Relaxed surfaces of Ba2NiTe3O12 (R-3m)

Miller indices refer to the conventional cell with roughly a = 7.4 Å, c = 17.1 Å. A slab's termination, or an adsorbate's site, needn't be the most stable one. Unless it was free, the lattice is the bulk crystal's, which may come from another functional.

A (21-31) slab (12 Ba, 6 Ni, 72 O and 18 Te atoms), relaxed in r2SCAN+U with the first 45 atoms held:
108
Lattice="7.0456 0 0 -2.8129 15.6084 0 0 0 29.693" pbc="T T F"
O -2.537 14.693 12.077
O 0.274 14.717 12.185
O 2.156 8.936 12.276
Ba -1.089 9.271 12.356
O -0.199 4.208 12.619
O -0.276 1.631 12.688
Te 5.402 2.884 12.696
O 4.035 4.137 12.704
O 3.959 1.561 12.773
Ba 2.035 12.105 13.035
O -1.209 12.441 13.116
O 0.673 6.66 13.206
O 3.483 6.684 13.314
O 2.371 14.806 13.683
Ni 0 0 13.875
Te 3.523 0 13.875
Te 2.116 7.804 13.875
O 1.862 0.802 14.068
O 0.749 8.925 14.436
O 3.56 8.949 14.544
O 5.442 3.167 14.635
Ba 2.198 3.503 14.715
O 0.197 11.471 15.047
O 0.274 14.048 14.978
O 4.432 11.401 15.132
Te -1.17 12.724 15.055
O 4.509 13.977 15.063
Ba 5.321 6.337 15.395
O 2.077 6.672 15.475
O 3.959 0.891 15.566
O 6.77 0.915 15.673
O -1.389 9.038 16.042
Te 5.402 2.036 16.235
Ni 0.473 9.84 16.235
Te 3.996 9.84 16.235
O 2.335 10.642 16.427
O 4.035 3.156 16.796
O -0.199 3.18 16.903
O -1.13 13.007 16.994
Ba 2.671 13.343 17.074
O 3.56 8.279 17.337
O 3.483 5.703 17.406
Te 2.116 6.956 17.414
O 0.749 8.209 17.422
O 0.673 5.632 17.491
O -1.825 14.969 6.79
O 0.18 12.605 7.687
Te -0.812 14.099 8.013
Ba 2.989 15.489 8.024
O 0.523 15.366 8.183
O 4.515 2.287 8.329
O 5.234 4.963 8.315
O 4.555 12.95 8.262
O 2.676 8.637 8.507
O 0.141 2.2 8.589
Ba 5.337 7.513 8.711
O 2.335 11.766 8.827
O -1.504 10.422 8.891
Te 5.836 3.389 9.028
Ni 0.412 11.291 9.156
Te 4.05 11.435 9.331
O -1.308 14.672 9.824
Ba 2.453 1.889 9.903
O 0.209 4.415 9.937
O 0.87 7.156 10.31
Te 2.232 8.615 10.29
O 0.691 9.727 10.308
O 3.626 7.367 10.594
O 5.098 2.856 10.74
O 3.557 10.078 10.66
O 0.089 12.434 10.835
O 4.365 12.384 10.947
Te 0.406 5.622 11.441
O 5.734 6.402 11.374
O 2.113 4.923 11.514
Te -1.21 13.612 11.492
Ni 3.84 5.772 11.648
Ba 1.674 0.158 17.048
O 5.663 0.947 17.854
O 4.378 10.85 17.891
O 0.316 10.971 17.885
Ni 3.661 4.019 18.467
Te 0.063 4.214 18.645
O 5.397 4.914 18.662
Te -1.156 11.733 18.72
O 1.747 3.42 18.827
O 1.385 15.084 19.115
O 2.388 7.107 19.348
O 4.632 13.042 19.276
O 3.846 2.303 19.543
Te 5.311 1.173 19.723
O 0.419 12.712 19.748
Ba 1.582 9.848 19.778
O 6.498 2.736 19.931
Ba 5.341 7.431 19.892
O 6.906 0.235 20.129
O 0.32 5.472 20.133
O -1.119 10.445 20.07
Te 0.95 14.247 20.776
Ni 4.391 14.083 20.861
Te 1.842 6.379 21.104
Ba 1.85 2.196 21.199
O 4.425 0.498 21.384
O 0.607 7.715 21.426
O 2.546 13.453 21.361
O -0.781 14.707 21.389
O 3.403 7.206 21.638
O 2.163 4.732 21.856

A (21-31) slab (12 Ba, 6 Ni, 72 O and 18 Te atoms, net moment 1.9 μB), relaxed in r2SCAN+U with the first 45 atoms held:
108
Lattice="7.0456 0 0 -2.8129 15.6084 0 0 0 29.693" pbc="T T F"
O -2.537 14.693 12.077
O 0.274 14.717 12.185
O 2.156 8.936 12.276
Ba -1.089 9.271 12.356
O -0.199 4.208 12.619
O -0.276 1.631 12.688
Te 5.402 2.884 12.696
O 4.035 4.137 12.704
O 3.959 1.561 12.773
Ba 2.035 12.105 13.035
O -1.209 12.441 13.116
O 0.673 6.66 13.206
O 3.483 6.684 13.314
O 2.371 14.806 13.683
Ni 0 0 13.875
Te 3.523 0 13.875
Te 2.116 7.804 13.875
O 1.862 0.802 14.068
O 0.749 8.925 14.436
O 3.56 8.949 14.544
O 5.442 3.167 14.635
Ba 2.198 3.503 14.715
O 0.197 11.471 15.047
O 0.274 14.048 14.978
O 4.432 11.401 15.132
Te -1.17 12.724 15.055
O 4.509 13.977 15.063
Ba 5.321 6.337 15.395
O 2.077 6.672 15.475
O 3.959 0.891 15.566
O 6.77 0.915 15.673
O -1.389 9.038 16.042
Te 5.402 2.036 16.235
Ni 0.473 9.84 16.235
Te 3.996 9.84 16.235
O 2.335 10.642 16.427
O 4.035 3.156 16.796
O -0.199 3.18 16.903
O -1.13 13.007 16.994
Ba 2.671 13.343 17.074
O 3.56 8.279 17.337
O 3.483 5.703 17.406
Te 2.116 6.956 17.414
O 0.749 8.209 17.422
O 0.673 5.632 17.491
O -1.533 14.997 6.916
O 0.308 12.505 7.607
O 5.172 4.735 8.055
Te -0.624 13.992 8.11
Ba 3.25 15.388 8.189
O 4.725 12.85 8.262
O 4.724 2.048 8.386
O 2.554 8.43 8.533
O 0.796 15.109 8.499
O 2.502 11.568 8.723
O 0.352 2.315 8.827
Ba 5.312 7.246 8.753
O -1.356 10.327 8.85
Te 5.887 3.349 9.016
Ni 0.531 11.247 9.094
Te 4.201 11.327 9.313
O -0.088 4.833 9.842
O -1.36 14.651 9.82
Ba 2.663 1.61 10.03
Te 2.207 8.588 10.324
O 0.836 9.875 10.397
O 3.429 7.106 10.526
O 0.652 7.326 10.49
O 3.753 9.84 10.558
O 5.099 2.95 10.737
O 0.076 12.475 10.747
O 4.376 12.289 10.946
O 2.047 4.949 11.446
Te 0.315 5.685 11.502
Te -1.212 13.597 11.512
O 5.591 6.433 11.579
Ni 3.757 5.715 11.682
Ba 1.578 0.164 17.349
O 5.568 0.933 17.81
O 4.403 10.837 17.873
O 0.324 10.949 17.876
Ni 3.661 4.006 18.478
O 5.393 4.927 18.647
Te 0.054 4.212 18.665
Te -1.124 11.736 18.729
O 1.736 3.412 18.811
O 4.663 13.055 19.203
O 1.392 15.074 19.205
O 2.396 7.119 19.34
O 3.827 2.272 19.515
Te 5.297 1.141 19.716
O 0.402 12.694 19.727
Ba 1.601 9.919 19.839
O 6.964 0.246 19.862
O 6.474 2.744 19.914
Ba 5.352 7.467 19.909
O 0.321 5.482 20.137
O -1.12 10.427 20.063
Ni 4.46 14.164 20.748
Te 0.99 14.186 20.882
Te 1.851 6.409 21.097
O 2.725 13.371 21.071
O -0.808 14.945 21.107
Ba 1.864 2.17 21.191
O 4.657 0.575 21.435
O 0.602 7.735 21.413
O 3.386 7.284 21.634
O 2.221 4.762 21.814

A (0001) slab (8 Ba, 4 Ni, 48 O and 12 Te atoms), relaxed in r2SCAN+U with the first 18 atoms held:
72
Lattice="7.2784 0 0 0 12.6065 0 0 0 27.1105" pbc="T T F"
O 0 2.43 12.553
O 1.535 5.088 12.553
O 5.743 5.088 12.553
O 3.639 8.733 12.553
O 2.104 11.392 12.553
O 5.174 11.392 12.553
Ba 3.639 2.101 13.171
Ba 0 8.404 13.171
Ni 0 4.202 13.555
Ni 3.639 10.505 13.555
Ba 0 0 13.94
Ba 3.639 6.303 13.94
O 1.535 3.316 14.558
O 5.743 3.316 14.558
O 0 5.975 14.558
O 2.104 9.619 14.558
O 5.174 9.619 14.558
O 3.639 12.278 14.558
Ni 0 0.006 8.391
Ba 3.639 3.378 8.618
O 0 1.787 8.855
O 2.124 5.377 8.928
O 5.155 5.377 8.928
O 3.639 8.055 8.934
O 1.488 11.641 8.868
O 5.791 11.641 8.868
Ba 0 8.409 9.236
O 3.639 12.134 10.344
O 1.464 3.348 10.417
O 5.814 3.348 10.417
O 0 5.982 10.437
O 2.112 9.642 10.45
O 5.167 9.642 10.45
Te 0 2.122 10.72
Te 1.797 5.284 10.728
Te 5.481 5.284 10.728
Te 3.639 8.405 10.699
Te 1.841 11.536 10.721
Te 5.437 11.536 10.721
O 1.412 0.803 11.081
O 5.866 0.803 11.081
O 3.639 4.639 11.107
O 2.152 7.159 11.143
O 5.126 7.159 11.143
O 0 10.907 11.079
O 2.227 1.299 16.03
O 5.051 1.299 16.03
O 3.639 3.8 16.032
O 1.487 7.548 15.968
O 5.791 7.548 15.968
O 0 10.068 16.003
Te 1.798 3.171 16.39
Te 5.481 3.171 16.39
Te 0 6.303 16.411
Te 1.842 9.424 16.382
Te 5.436 9.424 16.382
Te 3.639 12.586 16.39
O 1.528 5.066 16.661
O 5.751 5.066 16.661
O 3.639 8.726 16.673
O 2.175 11.359 16.693
O 5.103 11.359 16.693
O 0 2.574 16.767
Ba 3.639 6.298 17.874
O 2.151 3.067 18.242
O 5.127 3.067 18.242
O 0 6.653 18.177
O 1.516 9.331 18.183
O 5.763 9.331 18.183
O 3.639 0.315 18.256
Ba 0 11.33 18.493
Ni 3.639 2.095 18.72

A (21-31) slab (12 Ba, 6 Ni, 72 O and 18 Te atoms), relaxed in r2SCAN+U with the first 45 atoms held:
108
Lattice="7.0456 0 0 -2.8129 15.6084 0 0 0 29.8863" pbc="T T F"
O 0.274 14.717 12.116
O 2.156 8.936 12.206
Ba -1.089 9.271 12.287
O -0.199 4.208 12.549
O -0.276 1.631 12.619
Te 5.402 2.884 12.626
O 4.035 4.137 12.634
O 3.959 1.561 12.704
Ba 2.035 12.105 12.966
O -1.209 12.441 13.047
O 0.673 6.66 13.137
O 3.483 6.684 13.245
O 2.371 14.806 13.614
Ni 0 0 13.806
Te 3.523 0 13.806
Te 2.116 7.804 13.806
O 1.862 0.802 13.998
O 0.749 8.925 14.367
O 3.56 8.949 14.475
O 5.442 3.167 14.566
Ba 2.198 3.503 14.646
O 0.274 14.048 14.908
O 0.197 11.471 14.978
Te -1.17 12.724 14.986
O 4.509 13.977 14.994
O 4.432 11.401 15.063
Ba 5.321 6.337 15.325
O 2.077 6.672 15.406
O 3.959 0.891 15.496
O 6.77 0.915 15.604
O -1.389 9.038 15.973
Te 5.402 2.036 16.165
Ni 0.473 9.84 16.165
Te 3.996 9.84 16.165
O 2.335 10.642 16.358
O 4.035 3.156 16.726
O -0.199 3.18 16.834
O -1.13 13.007 16.925
Ba 2.671 13.343 17.005
O 3.483 5.703 17.337
Te 2.116 6.956 17.345
O 3.56 8.279 17.268
O 0.673 5.632 17.422
O 0.749 8.209 17.353
Ba 1.562 0.568 17.685
O 5.946 3.239 7.729
O 4.374 12.404 7.715
Te -1.562 14.043 7.968
O -0.046 12.83 8.146
O 3.974 15.066 8.384
O 3.06 9.514 8.565
Ba -1.319 7.342 8.824
O 3.405 2.446 9.002
Te 4.87 3.537 9.124
O -1.439 10.433 9.176
Te 3.902 11.256 9.212
Ni 0.347 11.407 9.246
O 2.199 12.072 9.183
O 4.153 5.202 9.432
O -0.179 4.835 9.783
O -0.852 14.703 9.768
Ba 2.015 14.662 9.846
O 1.075 7.281 10.186
O 0.743 9.783 10.164
Te 2.341 8.81 10.317
O 3.772 7.651 10.424
O 4.424 12.703 10.443
Ba 1.295 2.26 10.467
O 5.538 2.584 10.64
O 3.481 10.374 10.904
O 0.179 12.411 10.933
O 2.035 4.912 11.379
Te 0.368 5.701 11.369
Ni 3.823 5.835 11.448
O 5.793 6.675 11.446
Te -1.194 13.626 11.413
O -2.54 14.733 11.978
O 5.639 0.985 17.794
O 0.164 10.619 17.811
O 4.392 10.868 17.777
Ni 3.647 4.017 18.401
O 5.378 4.977 18.54
Te -1.127 11.804 18.541
Te 0.028 4.244 18.625
O 1.712 3.426 18.764
O 0.542 12.783 19.139
O -2.347 13.098 19.134
O 1.51 15.114 19.243
O 3.766 2.235 19.315
O 2.429 7.055 19.26
Te 5.295 1.206 19.742
Ba 5.238 7.527 19.731
O -0.028 0.372 19.896
O 6.435 2.854 19.866
O -1.085 10.617 19.991
O 0.271 5.557 20.08
Te 0.908 13.915 20.703
Ni -2.554 14.242 20.674
Ba 1.333 10.339 20.895
O -0.652 14.978 20.865
Te 1.741 6.6 21.002
O 2.715 13.53 21.062
Ba 2.085 2.286 21.243
O 0.368 7.822 21.314
O 4.723 1.021 21.485
O 3.09 7.749 21.565
O 2.338 5.008 21.683
O 0.374 12.594 21.861

A (20-25) slab (20 Ba, 10 Ni, 120 O and 30 Te atoms), relaxed in r2SCAN+U with the first 66 atoms held:
180
Lattice="14.5567 0 0 3.6392 15.4367 0 0 0 28.0025" pbc="T T F"
O 7.278 5.084 11.864
O 14.557 5.084 11.864
Ba 7.278 1.858 12.339
Ba 14.557 1.858 12.339
O 5.075 12.351 12.35
O 9.482 12.351 12.35
O 12.354 12.351 12.35
O 16.76 12.351 12.35
O 3.639 2.534 12.518
O 10.918 2.534 12.518
O 5.743 7.242 12.814
O 8.813 7.242 12.814
O 13.022 7.242 12.814
O 16.092 7.242 12.814
Ni 7.278 8.579 12.847
Ni 14.557 8.579 12.847
O 5.743 9.917 12.879
O 8.813 9.917 12.879
O 13.022 9.917 12.879
O 16.092 9.917 12.879
O 3.639 14.625 13.175
O 10.918 14.625 13.175
O 2.203 4.808 13.343
O 5.075 4.808 13.343
O 9.482 4.808 13.343
O 12.354 4.808 13.343
Ba 7.278 15.301 13.355
Ba 14.557 15.301 13.355
O 7.278 12.074 13.83
O 14.557 12.074 13.83
Te 3.639 3.648 14.001
Te 10.918 3.648 14.001
Te 5.459 11.366 14.001
Te 9.098 11.366 14.001
Te 12.737 11.366 14.001
Te 16.376 11.366 14.001
O 3.639 10.658 14.173
O 10.918 10.658 14.173
Ba 3.639 7.431 14.648
Ba 10.918 7.431 14.648
O 2.203 2.487 14.66
O 5.075 2.487 14.66
O 9.482 2.487 14.66
O 12.354 2.487 14.66
O 7.278 8.107 14.828
O 14.557 8.107 14.828
O 5.174 12.815 15.123
O 9.382 12.815 15.123
O 12.453 12.815 15.123
O 16.661 12.815 15.123
O 1.535 0.054 15.189
O 5.743 0.054 15.189
O 8.813 0.054 15.189
O 13.022 0.054 15.189
Ni 3.639 14.153 15.156
Ni 10.918 14.153 15.156
O 3.639 4.762 15.484
O 10.918 4.762 15.484
Ba 7.278 5.438 15.664
Ba 14.557 5.438 15.664
O 5.842 10.382 15.652
O 8.714 10.382 15.652
O 13.121 10.382 15.652
O 15.993 10.382 15.652
O 7.278 2.211 16.139
O 14.557 2.211 16.139
O 11.94 11.603 7.736
O 6.98 7.075 7.82
O 14.433 7.061 7.83
O 10.692 11.175 7.863
O 12.359 14.586 7.933
Ni 10.933 13.219 8.123
O 9.347 14.39 8.061
O 8.195 9.504 8.62
Ba 7.271 4.751 8.848
Ba 14.585 4.695 8.88
O 15.612 9.479 8.943
O 14.503 0.832 9.24
Te 6.913 8.279 9.211
O 12.82 9.221 9.198
O 5.388 9.358 9.203
Te 14.321 8.124 9.318
Te 9.08 0.115 9.44
Te 12.663 0.119 9.398
Te 1.813 0.164 9.407
O 4.833 1.837 9.381
O 9.676 1.84 9.384
Te 5.409 0.1 9.454
O 7.23 0.912 9.469
O 14.38 14.684 9.808
O 7.348 14.805 9.929
O 8.725 6.689 10.006
O 15.92 6.791 10.045
O 5.851 6.698 10.05
O 13.177 6.675 10.059
O 3.804 12.665 10.064
O 11.106 12.783 10.082
O 2.116 1.805 10.19
Ba 10.235 8.955 10.16
O 12.329 1.668 10.332
Ba 13.89 11.363 10.288
Ba 6.748 11.343 10.479
Ni 3.618 3.037 10.582
Ni 10.91 3.022 10.594
O 5.181 4.242 10.645
O 2.122 4.327 10.571
O 12.446 4.279 10.612
Ba 3.121 9.122 10.623
O 9.349 4.2 10.66
O 7.413 8.894 10.927
O 14.752 8.96 11.023
O 16.717 14.719 11.08
O 5.034 14.884 11.143
O 9.507 14.909 11.205
O 12.296 15.033 11.236
O 10.924 6.462 11.549
Te 9.081 5.802 11.641
O 3.626 6.481 11.568
Te 1.805 5.815 11.654
Te 5.463 5.804 11.676
Te 12.725 5.789 11.69
Te 3.629 13.492 11.685
Te 10.907 13.518 11.757
Te 5.465 1.482 16.333
Te 12.731 1.501 16.315
Te 7.269 9.217 16.253
Te 14.551 9.242 16.322
O 3.629 0.81 16.446
O 10.921 0.84 16.434
Te 1.804 1.474 16.354
Te 9.08 1.502 16.357
O 8.666 7.721 16.767
O 5.873 7.785 16.783
O 15.957 7.859 16.861
O 13.082 8.046 16.945
O 3.823 13.776 16.987
O 11.118 13.843 17.045
O 9.349 3.101 17.347
O 2.117 2.97 17.428
O 5.177 3.033 17.37
O 12.443 3.001 17.406
Ni 3.618 4.246 17.416
Ni 10.918 4.274 17.406
Ba 10.622 11.382 17.429
Ba 6.816 13.685 17.534
O 12.345 5.633 17.613
Ba 2.998 11.359 17.585
Ba 13.931 13.755 17.609
O 2.122 5.492 17.81
O 5.87 0.567 17.946
O 13.158 0.581 17.938
O 7.389 9.948 17.937
O 14.747 10.088 17.935
O 1.369 0.507 17.964
O 8.734 0.601 17.989
O 3.716 7.904 18.072
O 10.765 8.046 18.16
O 7.261 6.378 18.53
Te 5.419 7.16 18.531
O 4.869 5.416 18.575
O 9.722 5.489 18.649
Te 1.816 7.128 18.596
Te 9.094 7.204 18.559
Te 12.654 7.156 18.6
Te 17.937 14.557 18.696
O 14.505 6.468 18.752
O 9.153 13.331 18.786
O 16.449 13.432 18.812
Te 10.655 14.44 18.773
Ba 14.581 2.552 19.135
O 4.702 13.247 19.092
Ba 7.273 2.526 19.162
O 11.987 13.236 19.306
Ni 7.223 9.49 19.903
O 5.7 8.239 19.974
O 8.735 8.228 20.028
O 7.045 0.191 20.177
O 14.395 0.2 20.174
O 6.539 11.27 20.433
O 7.843 11.235 20.596

A (11-23) slab (8 Ba, 4 Ni, 48 O and 12 Te atoms, net moment 2 μB), relaxed in r2SCAN+U with the first 28 atoms held:
72
Lattice="7.0456 0 0 -3.2862 12.0329 0 0 0 27.9556" pbc="T T F"
O 1.898 5.082 11.96
O 4.035 3.486 12.166
O -0.199 3.596 12.168
Ba -1.724 9.344 12.5
O 5.442 1.37 12.603
Te 0.237 5.429 12.708
Ni 3.759 5.429 12.708
Te 2.116 11.446 12.708
O 2.077 9.489 12.813
Ba 2.198 1.515 12.916
O 0.673 7.262 13.248
O 3.483 7.373 13.25
O -1.424 5.776 13.457
O 0.749 11.701 13.935
O 3.56 11.631 14.021
Te 2.116 8.144 14.238
O 3.483 4.587 14.541
O 0.673 4.656 14.456
O -1.389 10.511 15.02
O 0.749 8.915 15.226
O 3.56 9.025 15.228
Ba 5.321 2.74 15.56
O 2.156 6.799 15.663
Te 2.116 4.842 15.768
Ni 0.473 10.858 15.768
Te 3.996 10.858 15.768
O 2.077 2.885 15.873
Ba -1.089 6.944 15.976
O -0.643 11.569 7.975
Te -1.319 9.618 8.238
O -0.451 5.971 8.279
O 3.551 5.891 8.826
O 4.092 10.273 8.79
O 1.906 11.553 9.045
Ba 1.336 4.232 9.493
O -1.926 8.043 9.456
Te 5.315 6.103 9.584
Te 0.216 11.908 9.683
Ni 3.723 12.028 9.734
O 5.464 4.134 9.804
O -0.149 9.848 9.75
Ba 2.417 8.591 10.043
O 3.919 1.788 10.119
O -0.27 1.907 10.18
O 1.835 0.288 10.441
O -0.225 6.229 10.93
O 4.093 6.38 11.032
Te 5.377 2.719 11.119
O 3.439 11.053 11.435
O 0.624 11.367 11.515
O 0.642 0.724 16.282
O 2.291 11.206 16.469
O 3.46 0.679 16.6
O 3.722 4.84 16.951
O 0.741 5.054 17.007
Te 2.033 1.625 17.409
O -0.17 9.264 17.544
O -2.649 10.218 17.554
O 0.614 2.508 18.251
O 3.531 2.569 18.276
O 1.838 0.228 18.793
Ba 5.545 0.651 18.753
Ba 2.332 8.409 18.832
Te -0.996 10.353 18.807
Ni 0.538 4.523 18.916
Te 3.874 4.616 18.863
O 4.138 6.432 18.973
O 5.582 3.932 19.055
O 0.65 6.342 19.446
O 0.685 10.724 19.561
O 2.356 4.422 19.862
O -2.103 9.667 20.053
